Relaxed surfaces of NiPt2Ag2 (R-3m)

Miller indices refer to the conventional cell with roughly a = 2.7 Å, c = 33.7 Å. A slab's termination, or an adsorbate's site, needn't be the most stable one. Unless it was free, the lattice is the bulk crystal's, which may come from another functional.

A (0001) slab (4 Ag, 2 Ni and 4 Pt atoms), relaxed in RPBE:
10
Lattice="2.8245 0 0 -1.4122 2.4461 0 0 0 34.9934" pbc="T T F"
Ag 0 1.631 7.2
Pt 0 0 9.67
Ni 1.412 0.815 11.731
Pt 0 1.631 13.79
Ag 0 0 16.249
Ag 1.412 0.815 18.744
Pt 0 1.631 21.203
Ni 0 0 23.263
Pt 1.412 0.815 25.324
Ag 0 1.631 27.793

A (0001) slab with O added as an adsorbate (28 Ag, 14 Ni, 1 O and 28 Pt atoms), relaxed in RPBE with the first 35 atoms held:
71
Lattice="-1.4122 7.3382 0 -7.0612 2.4461 0 0 0 34.9934" pbc="T T F"
Ag -2.824 1.631 5.95
Ag -7.061 4.077 5.95
Ag -4.237 4.077 5.95
Ag -1.412 4.077 5.95
Ag -5.649 6.523 5.95
Ag -2.824 6.523 5.95
Ag -7.061 8.969 5.95
Pt 0 0 8.42
Pt -4.237 2.446 8.42
Pt -1.412 2.446 8.42
Pt -5.649 4.892 8.42
Pt -2.824 4.892 8.42
Pt -7.061 7.338 8.42
Pt -4.237 7.338 8.42
Ni -1.412 0.815 10.481
Ni -5.649 3.261 10.481
Ni -2.824 3.261 10.481
Ni -7.061 5.708 10.481
Ni -4.237 5.708 10.481
Ni -1.412 5.708 10.481
Ni -5.649 8.154 10.481
Pt -2.824 1.631 12.54
Pt -7.061 4.077 12.54
Pt -4.237 4.077 12.54
Pt -1.412 4.077 12.54
Pt -5.649 6.523 12.54
Pt -2.824 6.523 12.54
Pt -7.061 8.969 12.54
Ag 0 0 14.999
Ag -4.237 2.446 14.999
Ag -1.412 2.446 14.999
Ag -5.649 4.892 14.999
Ag -2.824 4.892 14.999
Ag -7.061 7.338 14.999
Ag -4.237 7.338 14.999
Ag -1.413 0.814 17.502
Ag -5.649 3.261 17.499
Ag -2.823 3.262 17.502
Ag -7.061 5.708 17.499
Ag -4.236 5.707 17.499
Ag -1.412 5.708 17.507
Ag -5.65 8.155 17.502
Pt -2.824 1.631 19.951
Pt -7.062 4.077 19.963
Pt -4.236 4.076 19.963
Pt -1.402 4.076 19.972
Pt -5.648 6.524 19.963
Pt -2.831 6.515 19.972
Pt -7.065 8.978 19.972
Ni -4.197 2.422 22.037
Ni -1.453 2.424 22.037
Ni -5.649 4.892 22.013
Ni -2.808 4.861 22.035
Ni -1.447 7.339 22.035
Ni -7.043 7.368 22.035
Ni -4.235 7.385 22.037
Pt -1.402 0.827 24.139
Pt -5.647 3.263 24.057
Pt -2.84 3.264 24.139
Pt -7.061 5.705 24.057
Pt -4.239 5.709 24.057
Pt -1.412 5.708 24.094
Pt -5.644 8.139 24.139
Ag -1.401 4.081 26.531
Ag -2.826 6.511 26.531
Ag -7.07 8.976 26.531
Ag -2.824 1.631 26.587
Ag -7.103 4.051 26.58
Ag -4.193 4.054 26.58
Ag -5.651 6.572 26.58
O -5.649 4.892 27.946

A (0001) slab with O added as an adsorbate (28 Ag, 14 Ni, 1 O and 28 Pt atoms), relaxed in RPBE with the first 35 atoms held:
71
Lattice="-1.4122 7.3382 0 -7.0612 2.4461 0 0 0 34.9934" pbc="T T F"
Ag -2.824 1.631 5.95
Ag -7.061 4.077 5.95
Ag -4.237 4.077 5.95
Ag -1.412 4.077 5.95
Ag -5.649 6.523 5.95
Ag -2.824 6.523 5.95
Ag -7.061 8.969 5.95
Pt 0 0 8.42
Pt -4.237 2.446 8.42
Pt -1.412 2.446 8.42
Pt -5.649 4.892 8.42
Pt -2.824 4.892 8.42
Pt -7.061 7.338 8.42
Pt -4.237 7.338 8.42
Ni -1.412 0.815 10.481
Ni -5.649 3.261 10.481
Ni -2.824 3.261 10.481
Ni -7.061 5.708 10.481
Ni -4.237 5.708 10.481
Ni -1.412 5.708 10.481
Ni -5.649 8.154 10.481
Pt -2.824 1.631 12.54
Pt -7.061 4.077 12.54
Pt -4.237 4.077 12.54
Pt -1.412 4.077 12.54
Pt -5.649 6.523 12.54
Pt -2.824 6.523 12.54
Pt -7.061 8.969 12.54
Ag 0 0 14.999
Ag -4.237 2.446 14.999
Ag -1.412 2.446 14.999
Ag -5.649 4.892 14.999
Ag -2.824 4.892 14.999
Ag -7.061 7.338 14.999
Ag -4.237 7.338 14.999
Ag -1.412 0.815 17.5
Ag -5.649 3.262 17.499
Ag -2.825 3.261 17.499
Ag -7.062 5.707 17.497
Ag -4.236 5.707 17.499
Ag -1.412 5.708 17.497
Ag -5.648 8.153 17.497
Pt -2.821 1.63 19.965
Pt -7.063 4.074 19.965
Pt -4.237 4.077 19.964
Pt -1.413 4.081 19.952
Pt -5.652 6.52 19.952
Pt -2.826 6.526 19.965
Pt -7.057 8.968 19.952
Ni -4.247 2.443 22.028
Ni -1.407 2.481 22.024
Ni -5.646 4.902 22.028
Ni -2.817 4.885 22.028
Ni -7.061 7.338 22.027
Ni -4.27 7.325 22.024
Ni -8.445 9.763 22.024
Pt -1.412 0.815 24.048
Pt -2.828 3.247 24.093
Pt -5.66 3.272 24.093
Pt -7.054 5.701 24.097
Pt -4.223 5.712 24.093
Pt -1.422 5.705 24.097
Pt -5.647 8.163 24.097
Ag -4.237 4.077 26.502
Ag -1.411 4.08 26.522
Ag -5.652 6.523 26.522
Ag -7.059 8.966 26.522
Ag -2.853 1.645 26.62
Ag -7.035 4.095 26.62
Ag -2.822 6.491 26.62
O -1.412 0.815 28.021

A (0001) slab with O2H added as an adsorbate (28 Ag, 1 H, 14 Ni, 2 O and 28 Pt atoms, net moment 0.1 μB), relaxed in RPBE with the first 35 atoms held:
73
Lattice="-1.4122 7.3382 0 -7.0612 2.4461 0 0 0 34.9934" pbc="T T F"
Ag -2.824 1.631 5.95
Ag -7.061 4.077 5.95
Ag -4.237 4.077 5.95
Ag -1.412 4.077 5.95
Ag -5.649 6.523 5.95
Ag -2.824 6.523 5.95
Ag -7.061 8.969 5.95
Pt 0 0 8.42
Pt -4.237 2.446 8.42
Pt -1.412 2.446 8.42
Pt -5.649 4.892 8.42
Pt -2.824 4.892 8.42
Pt -7.061 7.338 8.42
Pt -4.237 7.338 8.42
Ni -1.412 0.815 10.481
Ni -5.649 3.261 10.481
Ni -2.824 3.261 10.481
Ni -7.061 5.708 10.481
Ni -4.237 5.708 10.481
Ni -1.412 5.708 10.481
Ni -5.649 8.154 10.481
Pt -2.824 1.631 12.54
Pt -7.061 4.077 12.54
Pt -4.237 4.077 12.54
Pt -1.412 4.077 12.54
Pt -5.649 6.523 12.54
Pt -2.824 6.523 12.54
Pt -7.061 8.969 12.54
Ag 0 0 14.999
Ag -4.237 2.446 14.999
Ag -1.412 2.446 14.999
Ag -5.649 4.892 14.999
Ag -2.824 4.892 14.999
Ag -7.061 7.338 14.999
Ag -4.237 7.338 14.999
Ag -1.412 0.816 17.499
Ag -5.65 3.262 17.498
Ag -2.825 3.263 17.498
Ag -7.061 5.708 17.498
Ag -4.236 5.708 17.496
Ag -1.411 5.708 17.498
Ag -5.649 8.155 17.498
Pt -2.823 1.631 19.953
Pt -7.061 4.082 19.964
Pt -4.24 4.076 19.959
Pt -1.411 4.077 19.96
Pt -5.645 6.527 19.957
Pt -2.824 6.521 19.955
Pt -7.062 8.973 19.962
Ni -0.013 0.007 22.022
Ni -4.223 2.439 22.025
Ni -1.434 2.454 22.036
Ni -5.646 4.909 22.024
Ni -2.834 4.887 22.023
Ni -7.056 7.328 22.021
Ni -4.213 7.342 22.028
Pt -1.402 0.825 24.106
Pt -5.649 3.266 24.072
Pt -2.838 3.269 24.108
Pt -7.058 5.703 24.094
Pt -4.24 5.706 24.097
Pt -1.413 5.707 24.064
Pt -5.642 8.149 24.075
Ag -2.817 1.621 26.54
Ag -1.417 4.072 26.518
Ag -5.647 6.549 26.548
Ag -2.816 6.511 26.521
Ag -7.065 8.939 26.486
Ag -7.073 4.059 26.584
Ag -4.22 4.05 26.591
O -5.648 4.156 28.462
O -5.543 5.54 29.008
H -6.348 5.571 29.561
